Relaxed point defects in LiInZn2S4 (I-4)

Each is one defect in a periodic cell, named by the atoms that it adds and removes. Nearby atoms may have rearranged, and its site needn't be the most stable one. Unless it was free, the lattice is the bulk crystal's, which may come from another functional.

S in place of one In atom (In5Li6S25Zn12, charge +2, atomic moments summing to 0.7 μB), loosely relaxed in r2SCAN+rVV10:
48
Lattice="2.7512 -8.2536 -5.473 2.7512 8.2536 -5.473 8.2536 -2.7512 5.473" pbc="T T T"
In 5.461 -2.774 -8.155
Zn 8.363 -0.069 -8.131
S 4.369 1.505 -7.028
S 4.05 -4.233 -6.769
S 6.932 -1.311 -6.797
Zn 5.485 -5.478 -5.459
Li 2.754 -2.757 -5.461
Li 8.266 -2.765 -5.468
Zn 11.045 -0.057 -5.473
Li 8.234 2.696 -5.514
Li 2.764 2.783 -5.499
Li 2.754 -8.222 -5.449
Zn 5.671 0.002 -5.419
Zn 5.31 5.532 -5.38
S 12.335 -4.102 -4.152
S 4.188 -1.324 -4.222
S 6.815 -4.115 -4.143
S 9.68 -1.375 -4.142
S 6.8 1.462 -4.089
S 4.161 4.051 -4.09
S 4.241 -6.897 -4.006
Zn 10.944 -2.802 -2.888
Zn 5.551 -2.67 -2.918
S 2.754 -5.492 -2.751
In 8.316 -5.492 -2.729
In 2.736 0.044 -2.74
In 8.214 -0.01 -2.685
Zn 5.482 2.766 -2.654
Zn 10.919 2.791 -2.674
In 8.266 5.464 -2.732
S 3.876 -4.218 -1.564
S 9.687 -9.565 -1.348
S 6.92 -6.957 -1.298
S 9.727 -3.995 -1.321
S 6.764 -1.514 -1.33
S 1.324 -1.432 -1.339
S 9.644 1.443 -1.305
S 4.125 1.452 -1.28
S 6.856 4.048 -1.3
Zn 8.251 -2.75 -0.011
Li 5.481 -0.007 0.009
Zn 8.249 2.748 0.017
S 6.951 -4.193 1.277
S 4.035 -1.404 1.292
S 9.558 -1.331 1.28
S 6.959 1.332 1.318
S 9.552 -6.881 1.451
Zn 8.257 -0.007 2.705

Li in place of one S atom (In6Li7S23Zn12, charge +1), relaxed in r2SCAN+rVV10:
48
Lattice="2.7512 -8.2536 -5.473 2.7512 8.2536 -5.473 8.2536 -2.7512 5.473" pbc="T T T"
In 5.464 -2.761 -8.197
Zn 8.537 -0.303 -7.788
S 4.297 1.407 -7.005
S 3.98 -4.129 -6.786
S 6.85 -1.315 -6.726
Li 2.845 2.729 -5.616
Zn 5.452 0.131 -5.488
Zn 5.47 5.335 -5.519
Li 8.226 -2.741 -5.383
Li 8.166 2.82 -5.419
Zn 5.216 -5.324 -5.261
S 4.198 -1.323 -4.154
S 12.252 -4.087 -4.093
S 6.727 -4.038 -4.09
S 9.691 -1.346 -4.133
S 4.16 4.061 -4.098
S 6.726 1.462 -4.048
In 3.213 -5.723 -3.206
In 2.715 0.073 -2.824
In 8.242 -5.419 -2.709
Zn 5.449 -2.67 -2.667
Zn 11.032 -2.633 -2.698
In 8.236 0.043 -2.704
Zn 11.043 2.692 -2.725
In 8.268 5.449 -2.706
Zn 5.434 2.773 -2.625
S 4.138 -4.075 -1.402
S 9.588 -9.468 -1.349
S 6.837 -6.88 -1.255
S 9.638 -3.929 -1.328
S 1.377 -1.392 -1.271
S 6.795 -1.378 -1.285
S 9.656 1.503 -1.293
S 6.806 4.076 -1.273
S 3.913 1.533 -1.162
Li 10.636 5.303 -0.256
Li 10.925 -5.391 0.018
Zn 8.21 -2.682 0.009
Li 5.469 0.066 0.015
Zn 8.225 2.754 0.04
Zn 8.279 -8.146 0.111
Li 2.499 0.172 0.261
S 9.534 -1.248 1.287
S 6.891 1.382 1.349
S 9.642 -6.829 1.38
S 6.995 -4.154 1.363
S 3.981 -1.364 1.359
Zn 8.222 0.041 2.72

Li in place of one S atom (In6Li7S23Zn12, charge +3), relaxed in r2SCAN+rVV10:
48
Lattice="2.7512 -8.2536 -5.473 2.7512 8.2536 -5.473 8.2536 -2.7512 5.473" pbc="T T T"
In 5.403 -2.705 -8.354
In 5.042 3.159 -7.808
Zn 8.487 -0.453 -7.705
S 3.97 -4.154 -6.919
S 4.029 1.254 -6.802
S 6.754 -1.402 -6.717
Zn 5.716 -5.141 -6.011
Li 8.178 2.752 -5.472
Li 2.758 -2.763 -5.442
Zn 5.457 0.039 -5.406
Zn 10.946 0.008 -5.433
Zn 5.436 5.57 -5.4
Li 8.096 -2.871 -5.337
Li 6.887 -7.023 -4.32
S 12.192 -4.049 -4.211
S 4.156 -1.408 -4.16
S 9.63 -1.42 -4.208
S 4.163 4.086 -4.163
S 6.612 -4.357 -4.077
S 6.77 1.425 -4.149
Zn 5.402 -2.769 -2.798
Zn 10.925 -2.708 -2.803
In 2.654 -0.043 -2.783
In 8.244 0.014 -2.764
Zn 5.512 2.773 -2.77
Zn 10.857 2.837 -2.716
In 8.251 5.492 -2.692
In 8.381 -5.431 -2.603
S 6.89 -1.596 -1.475
S 9.614 -9.476 -1.318
S 6.803 -6.921 -1.333
S 4.118 -3.975 -1.264
S 9.732 -3.997 -1.263
S 1.281 -1.439 -1.296
S 4.146 1.381 -1.346
S 9.613 1.463 -1.314
S 6.749 4.09 -1.326
Li 5.649 -0.21 -0.192
Li 10.845 5.469 -0.108
Zn 8.223 -2.758 0.007
Li 10.911 -0.023 0.026
Zn 8.155 2.751 -0.05
S 9.445 -6.753 1.317
S 6.873 -4.132 1.299
S 9.482 -1.342 1.322
S 6.811 1.338 1.273
S 4 -1.252 1.368
Zn 8.146 -0.021 2.649

Li in place of one S atom (In6Li7S23Zn12, charge -1), relaxed in r2SCAN+rVV10:
48
Lattice="2.7512 -8.2536 -5.473 2.7512 8.2536 -5.473 8.2536 -2.7512 5.473" pbc="T T T"
In 5.573 -2.771 -8.014
S 6.988 -1.033 -6.988
S 4.26 -4.345 -6.583
S 4.02 1.387 -6.64
Li 8.225 -2.57 -5.53
Zn 5.539 0.076 -5.521
Li 2.843 -2.782 -5.419
Li 2.736 2.855 -5.389
Li 3.405 -7.664 -5.079
Zn 5.685 -5.93 -4.988
S 6.877 -4.041 -4.123
S 4.308 -1.38 -4.129
S 9.74 -1.371 -4.085
S 6.875 1.456 -4.132
S 4.241 4.146 -4.078
S 12.342 -4.094 -4.014
Zn 5.588 -7.695 -3.239
In 2.806 -5.854 -3.075
Zn 5.513 -2.786 -2.671
In 2.874 0.057 -2.743
In 8.29 0.057 -2.689
Zn 5.593 2.802 -2.728
In 8.272 -5.399 -2.62
Zn 11.059 -2.654 -2.612
S 4.096 -4.112 -1.435
S 6.843 -6.935 -1.346
S 6.908 -1.446 -1.297
S 1.367 -1.34 -1.274
S 4.3 1.484 -1.344
S 9.657 1.595 -1.258
S 6.907 4.127 -1.265
S 9.695 -9.59 -1.211
S 9.737 -4.008 -1.231
Li 10.022 4.488 -0.863
Zn 2.791 -2.825 -0.063
Li 5.51 -5.414 -0.037
Li 5.575 0.018 0.011
Zn 8.251 -8.165 0.068
Zn 8.307 -2.709 0.069
Zn 8.185 2.752 0.183
S 4.022 -1.31 1.233
S 9.511 -6.725 1.32
S 6.947 -4.068 1.398
S 9.568 -1.291 1.415
S 6.967 1.332 1.496
Zn 8.303 -5.47 2.713
In 5.418 -2.599 2.687
Zn 8.347 0.03 2.912

Li in place of one S atom (In6Li7S23Zn12, charge -3), relaxed in r2SCAN+rVV10:
48
Lattice="2.7512 -8.2536 -5.473 2.7512 8.2536 -5.473 8.2536 -2.7512 5.473" pbc="T T T"
In 5.638 -2.669 -8.24
Zn 7.935 0.297 -7.786
S 4.128 -4.044 -6.919
S 4.231 1.311 -6.806
S 6.947 -1.429 -6.553
Li 2.926 2.77 -5.508
Li 8.387 -2.914 -5.369
Li 2.806 -2.807 -5.365
Zn 5.472 -0.001 -5.421
Zn 5.07 -5.522 -5.26
Li 3.495 -7.998 -5.229
S 12.459 -3.988 -4.225
S 9.796 -1.443 -4.066
S 6.864 1.381 -4.079
S 4.356 4.165 -4.142
S 6.83 -4.14 -4.001
S 4.252 -1.399 -4.018
In 3.678 -5.9 -2.92
Zn 11.155 -2.729 -2.65
In 8.342 -0.003 -2.671
In 2.809 0.106 -2.687
Zn 5.654 2.841 -2.663
In 8.275 -5.537 -2.598
Zn 5.594 -2.726 -2.592
S 1.289 -1.474 -1.518
Li 9.793 4.443 -1.515
S 7.085 4.125 -1.355
S 9.758 -4.048 -1.277
S 9.754 1.504 -1.297
S 4.127 1.682 -1.333
S 9.958 -9.663 -1.23
S 4.235 -3.92 -1.188
S 6.899 -1.372 -1.187
S 7.073 -7.094 -1.123
Li 5.589 -5.505 0.031
Zn 2.755 -2.55 -0.008
Zn 8.581 -8.393 0.124
Zn 8.307 -2.803 0.088
Li 5.215 0.094 0.083
Zn 8.248 2.743 0.092
S 2.995 -0.485 1.056
S 9.627 -1.279 1.298
S 7.099 -4.257 1.388
S 6.938 1.318 1.37
S 9.88 -7.104 1.475
In 5.314 -2.179 2.236
Zn 8.468 -5.724 2.512
Zn 8.324 -0.001 2.794

Li in place of one S atom (In6Li7S23Zn12, charge -2, atomic moments summing to 0.5 μB), relaxed in r2SCAN+rVV10:
48
Lattice="2.7512 -8.2536 -5.473 2.7512 8.2536 -5.473 8.2536 -2.7512 5.473" pbc="T T T"
In 5.608 -2.717 -8.167
Zn 7.997 0.295 -7.881
S 4.166 -4.154 -6.807
S 4.237 1.329 -6.798
S 6.955 -1.353 -6.605
Li 2.942 2.808 -5.487
Li 8.373 -2.876 -5.399
Li 2.812 -2.79 -5.384
Zn 5.491 0.023 -5.399
Zn 5.344 -5.585 -5.292
Li 3.389 -8.087 -5.234
S 12.456 -4.042 -4.173
S 9.779 -1.445 -4.066
S 6.886 1.408 -4.092
S 4.368 4.209 -4.109
S 6.818 -4.148 -4.019
S 4.261 -1.398 -4.041
In 3.491 -5.848 -2.861
Zn 11.157 -2.723 -2.662
In 8.33 0 -2.668
In 2.81 0.091 -2.7
Zn 5.693 2.867 -2.682
In 8.3 -5.525 -2.609
Zn 5.563 -2.73 -2.592
S 1.289 -1.489 -1.533
Li 9.79 4.393 -1.512
S 4.203 1.648 -1.372
S 9.766 -4.039 -1.282
S 9.76 1.498 -1.303
S 7.093 4.109 -1.317
S 9.904 -9.689 -1.228
S 7.01 -7.032 -1.152
S 4.198 -3.904 -1.175
S 6.899 -1.394 -1.2
Zn 2.75 -2.499 0.03
Zn 8.502 -8.405 0.085
Li 5.592 -5.439 0.058
Zn 8.321 -2.785 0.092
Li 5.269 0.063 0.092
Zn 8.259 2.707 0.113
S 2.963 -0.339 0.945
S 9.643 -1.266 1.307
S 9.852 -7.102 1.405
S 7.099 -4.224 1.401
S 6.96 1.292 1.408
In 5.271 -2.255 2.273
Zn 8.463 -5.732 2.512
Zn 8.329 -0.043 2.829

Zn in place of one S atom (In6Li6S23Zn13, charge +4), relaxed in r2SCAN+rVV10:
48
Lattice="2.7512 -8.2536 -5.473 2.7512 8.2536 -5.473 8.2536 -2.7512 5.473" pbc="T T T"
In 5.416 -2.784 -8.349
Zn 8.501 -0.469 -7.887
In 4.821 3.155 -7.821
S 4.035 -4.254 -6.897
S 6.808 -1.399 -6.809
S 4.002 1.189 -6.809
Zn 5.759 -5.304 -5.985
Li 8.203 -2.826 -5.491
Zn 5.502 -0.007 -5.484
Zn 11.041 -0.144 -5.337
Li 8.167 2.722 -5.259
Zn 5.333 5.622 -5.279
S 4.146 -1.444 -4.287
S 12.289 -4.063 -4.236
S 9.619 -1.464 -4.19
S 6.767 1.335 -4.154
S 4.175 4.01 -4.192
S 6.678 -4.309 -4.107
In 8.556 -5.64 -2.863
Zn 10.944 -2.8 -2.837
Zn 5.443 -2.5 -2.813
In 2.727 -0.053 -2.837
Zn 5.524 2.708 -2.784
In 8.255 -0.013 -2.729
In 8.239 5.455 -2.731
Zn 5.573 -5.332 -2.422
S 9.601 -9.491 -1.373
S 6.812 -6.93 -1.434
S 9.671 -4.095 -1.388
S 4.081 -4.029 -1.39
S 1.36 -1.509 -1.382
S 6.841 -1.505 -1.365
S 4.2 1.334 -1.413
S 9.739 1.419 -1.386
S 6.803 4.005 -1.35
Li 11.016 -5.55 -0.098
Zn 8.237 -2.82 -0.079
Li 5.527 -0.051 -0.058
Zn 8.317 2.747 -0.115
Li 10.904 -0.094 0.035
S 7.069 1.232 1.147
S 9.454 -6.748 1.211
S 6.899 -4.135 1.264
S 9.499 -1.445 1.272
S 4.066 -1.323 1.299
Zn 8.253 -0.1 2.637
Zn 8.139 -5.416 2.675
Li 8.141 -2.835 5.249

Zn in place of one S atom (In6Li6S23Zn13, charge -2), relaxed in r2SCAN+rVV10:
48
Lattice="2.7512 -8.2536 -5.473 2.7512 8.2536 -5.473 8.2536 -2.7512 5.473" pbc="T T T"
In 5.486 2.491 -8.409
In 5.574 -2.585 -8.291
Zn 8.081 -0.269 -8.138
S 4.094 -4.046 -6.982
S 3.96 1.262 -6.629
S 6.89 -1.474 -6.545
Zn 5.364 -5.538 -5.759
Li 2.766 -8.137 -5.471
Zn 5.441 -0.019 -5.442
Li 8.318 -2.868 -5.332
Zn 4.59 -6.999 -4.193
S 6.738 -4.161 -4.168
S 12.283 -3.966 -4.182
S 6.86 1.401 -4.212
S 4.234 4.18 -4.195
S 4.167 -1.429 -4.097
S 9.731 -1.394 -4.092
Zn 5.602 2.827 -2.872
In 8.122 -5.577 -2.733
Zn 5.467 -2.829 -2.734
In 8.246 0.015 -2.72
In 2.76 0.056 -2.712
Zn 10.986 -2.74 -2.638
S 4.299 1.541 -1.507
S 4.121 -4.097 -1.369
S 9.592 -4.1 -1.353
S 6.884 4.078 -1.353
S 9.689 -9.454 -1.3
S 6.793 -7.064 -1.313
S 6.822 -1.462 -1.341
S 1.359 -1.388 -1.271
S 9.643 1.496 -1.293
Li 5.516 -5.488 -0.079
Li 10.988 -5.521 0.003
Zn 8.238 -2.768 -0.016
Zn 2.874 -2.73 -0.038
Li 5.44 0.026 -0.039
Zn 8.238 2.799 0.031
Zn 8.262 -8.158 0.079
Li 10.964 0.044 0.068
S 6.975 -4.188 1.326
S 9.492 -1.339 1.341
S 6.909 1.368 1.29
S 9.497 -6.736 1.367
S 4.158 -1.409 1.372
Zn 8.233 0.075 2.712
Zn 8.282 -5.46 2.788
In 5.616 -2.735 2.757

Zn in place of one S atom (In6Li6S23Zn13, charge -4), relaxed in r2SCAN+rVV10:
48
Lattice="2.7512 -8.2536 -5.473 2.7512 8.2536 -5.473 8.2536 -2.7512 5.473" pbc="T T T"
In 6.395 -1.534 -8.951
In 5.627 2.081 -8.488
Zn 7.981 0.475 -7.472
S 4.215 -4.076 -6.984
S 3.898 1.254 -6.588
S 6.898 -1.374 -6.422
Zn 5.183 -5.67 -5.68
Li 2.786 -2.917 -5.519
Li 13.581 -2.707 -5.526
Zn 5.366 -0.029 -5.401
Li 8.294 -2.843 -5.338
Zn 11.199 -0.034 -5.233
Zn 4.754 -7.489 -4.274
S 6.743 -4.213 -4.197
S 12.083 -4.052 -4.179
S 6.78 1.445 -4.174
S 4.199 4.262 -4.218
S 4.123 -1.466 -4.08
S 9.736 -1.426 -4.048
Zn 5.453 2.895 -2.885
Zn 5.468 -2.88 -2.777
In 8.214 0.018 -2.781
Zn 11.032 2.7 -2.752
In 8.086 -5.595 -2.719
In 2.706 0.035 -2.734
Zn 10.981 -2.819 -2.59
S 4.178 -4.239 -1.478
S 4.24 1.508 -1.519
S 9.635 -9.479 -1.374
S 1.316 -1.467 -1.366
S 6.836 -1.501 -1.402
S 6.804 4.098 -1.398
S 9.572 -4.147 -1.302
S 9.566 1.496 -1.327
S 7.031 -6.869 -0.907
Zn 2.897 -2.897 -0.2
Li 5.46 0 -0.133
Zn 8.226 -2.777 -0.01
Zn 8.123 2.777 0.024
Li 5.478 -5.387 0.066
Li 10.931 0.112 0.093
S 4.145 -1.445 1.116
S 9.451 -1.329 1.338
S 6.835 1.306 1.311
S 6.96 -4.144 1.388
S 9.667 -6.857 1.5
In 5.474 -2.666 2.691
Zn 8.292 0.158 2.799

Zn in place of one S atom (In6Li6S23Zn13, charge -1, atomic moments summing to 0.5 μB), loosely relaxed in r2SCAN+rVV10:
48
Lattice="2.7512 -8.2536 -5.473 2.7512 8.2536 -5.473 8.2536 -2.7512 5.473" pbc="T T T"
In 5.516 -2.682 -8.262
In 5.423 2.464 -8.262
Zn 8.314 -0.159 -8.093
S 4.125 -4.16 -6.894
S 6.884 -1.347 -6.713
S 3.902 1.257 -6.603
Zn 5.584 -5.577 -5.76
Li 8.257 -2.786 -5.417
Zn 5.436 -0.01 -5.449
Zn 11.022 0.077 -5.367
S 6.747 -4.133 -4.178
S 12.288 -4.002 -4.157
S 6.866 1.391 -4.232
S 4.215 4.156 -4.191
Zn 4.561 -6.853 -4.135
S 4.177 -1.456 -4.138
S 9.715 -1.411 -4.112
Zn 5.617 2.819 -2.895
In 8.174 -5.535 -2.76
In 2.759 0.021 -2.765
Zn 5.437 -2.825 -2.727
Zn 10.972 -2.753 -2.653
In 8.24 0.002 -2.725
S 4.34 1.468 -1.547
S 6.823 -1.488 -1.351
S 6.854 4.085 -1.357
S 9.654 -9.46 -1.304
S 6.841 -6.986 -1.283
S 4.092 -4.081 -1.348
S 9.615 -4.114 -1.333
S 1.344 -1.37 -1.284
S 9.626 1.497 -1.308
Li 5.503 -5.45 -0.056
Li 10.967 -10.904 -0.019
Li 10.981 -5.571 0.015
Zn 8.241 -2.773 -0.021
Zn 2.803 -2.724 -0.044
Li 5.481 0.012 -0.037
Zn 8.232 2.805 0.011
Li 10.924 0.061 0.071
S 6.967 -4.17 1.337
S 4.114 -1.377 1.345
S 9.485 -1.344 1.34
S 6.934 1.365 1.299
S 9.519 -6.791 1.42
In 5.576 -2.733 2.75
Zn 8.233 0.046 2.724
Zn 8.268 -5.467 2.786

Zn in place of one S atom (In6Li6S23Zn13, charge -3, atomic moments summing to 0.6 μB), loosely relaxed in r2SCAN+rVV10:
48
Lattice="2.7512 -8.2536 -5.473 2.7512 8.2536 -5.473 8.2536 -2.7512 5.473" pbc="T T T"
In 6.267 -1.605 -8.906
In 5.843 2.281 -8.251
Zn 7.87 0.404 -7.451
S 4.231 -4.087 -6.978
S 3.961 1.289 -6.67
S 6.843 -1.41 -6.42
Zn 5.157 -5.693 -5.661
Li 2.798 -2.934 -5.522
Zn 5.339 -0.022 -5.391
Li 8.255 -2.891 -5.34
Zn 11.154 -0.065 -5.298
Zn 4.573 -7.572 -4.337
S 6.695 -4.26 -4.169
S 12.063 -4.041 -4.187
S 6.758 1.453 -4.178
S 4.194 4.284 -4.204
S 4.116 -1.47 -4.083
S 9.691 -1.429 -4.082
Zn 5.44 2.897 -2.857
Zn 5.507 -2.827 -2.773
In 8.207 0.035 -2.781
In 8.16 -5.569 -2.734
In 2.716 0.045 -2.741
Zn 10.962 -2.771 -2.618
S 4.224 1.506 -1.484
S 9.656 -9.488 -1.397
S 1.334 -1.491 -1.398
S 6.851 -1.48 -1.381
S 9.598 1.493 -1.352
S 6.818 4.097 -1.405
S 4.231 -4.086 -1.343
S 9.607 -4.134 -1.294
S 6.993 -6.923 -1.032
Li 10.773 5.404 -0.197
Zn 2.885 -2.765 -0.1
Li 5.464 0.001 -0.108
Zn 8.247 -2.768 -0.009
Zn 8.144 2.762 -0.018
Li 5.524 -5.425 0.07
Li 10.961 0.112 0.064
S 4.083 -1.301 1.263
S 9.49 -1.319 1.316
S 6.876 1.311 1.293
S 6.995 -4.156 1.377
S 9.703 -6.977 1.472
Zn 8.331 -5.606 2.683
In 5.485 -2.671 2.671
Zn 8.319 0.157 2.784

Zn in place of one In atom (In5Li6S24Zn13, charge -1), relaxed in r2SCAN+rVV10:
48
Lattice="2.7512 -8.2536 -5.473 2.7512 8.2536 -5.473 8.2536 -2.7512 5.473" pbc="T T T"
In 5.509 -2.745 -8.207
S 4.165 1.363 -6.871
S 4.096 -4.205 -6.802
S 6.916 -1.289 -6.797
Li 8.253 -2.751 -5.477
Zn 5.473 0.048 -5.522
Li 2.785 2.727 -5.521
Li 2.775 -8.217 -5.432
Zn 5.451 -5.53 -5.417
Li 2.729 -2.781 -5.43
S 4.215 -1.389 -4.157
S 4.145 -6.847 -4.07
S 6.8 -4.092 -4.147
S 12.295 -4.096 -4.143
S 9.711 -1.415 -4.148
S 6.796 1.408 -4.138
S 4.2 4.091 -4.147
Zn 5.465 -8.211 -2.764
Zn 2.755 -5.502 -2.735
In 8.252 -5.49 -2.721
Zn 5.443 -2.8 -2.724
Zn 11.054 -2.698 -2.708
In 2.746 -0.012 -2.735
In 8.247 -0.017 -2.738
Zn 5.489 2.745 -2.737
S 4.089 -4.104 -1.397
S 9.662 -9.549 -1.336
S 6.865 -6.973 -1.323
S 9.685 -4.034 -1.328
S 1.326 -1.453 -1.325
S 6.826 -1.479 -1.335
S 4.138 1.467 -1.319
S 9.653 1.454 -1.334
S 6.846 4.043 -1.335
Zn 2.772 -2.792 -0.052
Zn 8.3 -8.224 0.048
Li 5.468 -5.488 -0.049
Zn 8.252 -2.759 -0.003
Li 5.487 -0.009 -0.004
Zn 8.257 2.751 -0.001
S 6.964 -4.181 1.322
S 4.025 -1.354 1.323
S 9.551 -1.339 1.321
S 6.951 1.344 1.328
S 9.618 -6.914 1.395
Zn 8.302 -5.556 2.708
In 5.507 -2.751 2.721
Zn 8.257 0.001 2.738

In in place of one S atom (In7Li6S23Zn12, charge +1), relaxed in r2SCAN+rVV10:
48
Lattice="2.7512 -8.2536 -5.473 2.7512 8.2536 -5.473 8.2536 -2.7512 5.473" pbc="T T T"
In 5.568 -2.643 -8.238
Zn 8.046 0.308 -7.892
In 6.046 2.321 -7.945
S 4.1 -4.125 -6.898
S 6.925 -1.325 -6.672
S 4.108 1.284 -6.66
Zn 5.667 -5.349 -5.784
Li 2.811 2.826 -5.464
Li 2.735 -2.835 -5.403
Li 8.244 -2.812 -5.353
Zn 5.476 -0.041 -5.375
In 3.657 -7.406 -5.284
Zn 11.124 -0.05 -5.324
S 12.458 -3.904 -4.219
S 6.693 -4.223 -4.079
S 4.227 -1.5 -4.106
S 9.732 -1.435 -4.072
S 6.867 1.392 -4.134
S 4.26 4.156 -4.122
In 2.82 0.035 -2.849
Zn 5.626 2.804 -2.788
In 8.273 -5.518 -2.669
In 8.292 0.008 -2.675
Zn 5.49 -2.776 -2.633
Zn 11.075 -2.697 -2.648
S 9.648 -9.554 -1.424
S 1.4 -1.455 -1.408
S 4.269 1.465 -1.424
S 9.716 -4.066 -1.298
S 6.875 -1.462 -1.281
S 9.713 1.544 -1.307
S 6.906 4.136 -1.34
Li 10.034 4.443 -1.297
S 6.975 -6.939 -1.14
S 4.251 -3.977 -1.117
Zn 8.29 -2.773 0.023
Zn 2.77 -2.673 0.038
Li 5.51 0.03 0.002
Zn 8.277 2.825 0.057
Li 5.636 -5.432 0.155
S 9.588 -1.298 1.289
S 6.982 1.405 1.311
S 3.794 -1.005 1.38
S 9.866 -7.146 1.481
S 7.043 -4.082 1.517
Zn 8.482 -5.761 2.647
In 5.286 -2.552 2.559
Zn 8.285 0.024 2.666

In in place of one S atom (In7Li6S23Zn12, charge +3), relaxed in r2SCAN+rVV10:
48
Lattice="2.7512 -8.2536 -5.473 2.7512 8.2536 -5.473 8.2536 -2.7512 5.473" pbc="T T T"
In 5.564 -2.771 -8.216
Zn 8.535 -0.288 -7.857
S 4.116 -4.194 -6.793
S 4.16 1.296 -6.778
S 6.894 -1.308 -6.734
Zn 5.836 -5.197 -5.743
Li 2.839 -2.687 -5.465
Li 2.829 2.793 -5.48
Zn 5.493 5.476 -5.481
Li 8.292 -2.747 -5.378
Zn 11.05 0.016 -5.406
Zn 5.546 0.061 -5.378
In 3.209 -7.664 -4.865
S 6.807 -4.102 -4.053
S 12.381 -4.023 -4.136
S 4.248 -1.376 -4.109
S 9.762 -1.377 -4.108
S 6.887 1.452 -4.118
S 4.275 4.092 -4.115
In 2.821 0.085 -2.772
In 2.79 -5.517 -2.716
In 8.321 -5.492 -2.694
Zn 5.533 -2.675 -2.693
Zn 11.007 -2.691 -2.674
In 8.311 0.038 -2.693
Zn 5.615 2.774 -2.719
S 9.716 -9.596 -1.298
S 6.901 -6.94 -1.271
S 4.184 -4.028 -1.344
S 9.727 -4.037 -1.307
S 6.904 -1.431 -1.296
S 4.259 1.467 -1.312
S 9.746 1.553 -1.29
S 6.937 4.118 -1.302
S 1.361 -1.286 -1.215
Li 9.912 4.292 -1.101
Li 5.55 -5.451 0.029
Zn 8.331 -2.717 -0.009
Li 5.596 0.032 0.004
Zn 8.195 2.677 0.043
S 9.667 -6.824 1.306
S 9.614 -1.298 1.307
S 4.002 -1.235 1.271
S 7.048 -4.116 1.375
S 7.003 1.321 1.396
In 5.442 -2.697 2.58
Zn 8.355 -5.557 2.674
Zn 8.343 -0.034 2.738

In in place of one S atom (In7Li6S23Zn12, charge -1), loosely relaxed in r2SCAN+rVV10:
48
Lattice="2.7512 -8.2536 -5.473 2.7512 8.2536 -5.473 8.2536 -2.7512 5.473" pbc="T T T"
In 5.584 -2.591 -8.275
In 5.465 2.657 -8.216
Zn 8.234 -0.27 -8.023
S 4.062 -4.024 -6.997
S 6.91 -1.461 -6.555
S 3.979 1.284 -6.626
Zn 5.414 -5.491 -5.906
Zn 5.471 -0.003 -5.437
Zn 11.015 0.049 -5.359
Li 2.716 2.812 -5.398
Li 8.261 -2.913 -5.298
In 4.465 -7.053 -4.254
S 12.296 -3.965 -4.153
S 6.873 1.414 -4.203
S 4.239 4.189 -4.181
S 6.656 -4.254 -4.146
S 4.183 -1.436 -4.134
S 9.712 -1.42 -4.089
Zn 5.629 2.845 -2.87
In 2.776 0.048 -2.764
In 8.158 -5.58 -2.721
Zn 5.459 -2.811 -2.739
In 8.255 0.02 -2.712
Zn 11.025 2.773 -2.687
Zn 10.987 -2.719 -2.628
S 4.313 1.527 -1.533
S 6.827 -1.47 -1.354
S 9.669 -9.432 -1.331
S 6.828 -7.037 -1.259
S 9.602 -4.093 -1.348
S 4.147 -4.024 -1.283
S 1.402 -1.416 -1.313
S 9.649 1.502 -1.285
S 6.886 4.088 -1.335
Li 10.769 5.362 -0.322
Li 5.464 0.022 -0.059
Li 5.532 -5.47 -0.043
Li 10.969 -5.523 0.015
Zn 8.239 -2.76 -0.021
Zn 2.861 -2.683 0.024
Zn 8.246 2.803 0.037
S 6.994 -4.176 1.339
S 9.499 -1.33 1.329
S 6.908 1.374 1.274
S 9.498 -6.769 1.388
S 4.182 -1.374 1.391
In 5.604 -2.747 2.749
Zn 8.231 0.074 2.681

In in place of one S atom (In7Li6S23Zn12, charge -3), loosely relaxed in r2SCAN+rVV10:
48
Lattice="2.7512 -8.2536 -5.473 2.7512 8.2536 -5.473 8.2536 -2.7512 5.473" pbc="T T T"
In 6.187 -1.594 -8.907
In 5.531 2.397 -8.189
Zn 8.363 0.154 -7.739
S 4.232 -3.97 -7.107
S 3.904 1.247 -6.563
S 6.983 -1.355 -6.507
Zn 5.308 -5.506 -5.864
Li 2.816 -2.902 -5.554
Zn 5.455 -0.041 -5.434
Li 8.3 -2.85 -5.336
Zn 11.205 -0.051 -5.246
In 4.463 -7.286 -4.305
S 6.736 -4.206 -4.189
S 11.974 -4.062 -4.19
S 6.782 1.451 -4.177
S 4.173 4.283 -4.203
S 4.168 -1.472 -4.13
S 9.715 -1.396 -4.042
Zn 5.46 2.904 -2.897
Zn 5.476 -2.854 -2.775
In 2.725 0.014 -2.796
In 8.13 -5.582 -2.735
In 8.195 0.033 -2.748
Zn 11.03 2.684 -2.733
Zn 10.939 -2.781 -2.589
S 4.249 1.486 -1.54
S 1.367 -1.49 -1.389
S 6.807 -1.488 -1.368
S 6.797 4.059 -1.379
S 9.684 -9.501 -1.345
S 4.207 -4.115 -1.336
S 9.571 -4.132 -1.292
S 9.581 1.487 -1.306
S 7.063 -6.914 -0.974
Li 10.701 5.303 -0.205
Zn 2.893 -2.789 -0.062
Li 5.384 -0.045 -0.067
Li 5.512 -5.469 0.034
Zn 8.209 -2.779 -0.005
Zn 8.073 2.704 0.02
Li 10.921 0.111 0.121
S 9.449 -1.338 1.333
S 6.813 1.253 1.308
S 6.977 -4.195 1.372
S 4.122 -1.412 1.378
S 9.661 -6.842 1.48
In 5.549 -2.754 2.751
Zn 8.302 0.15 2.796
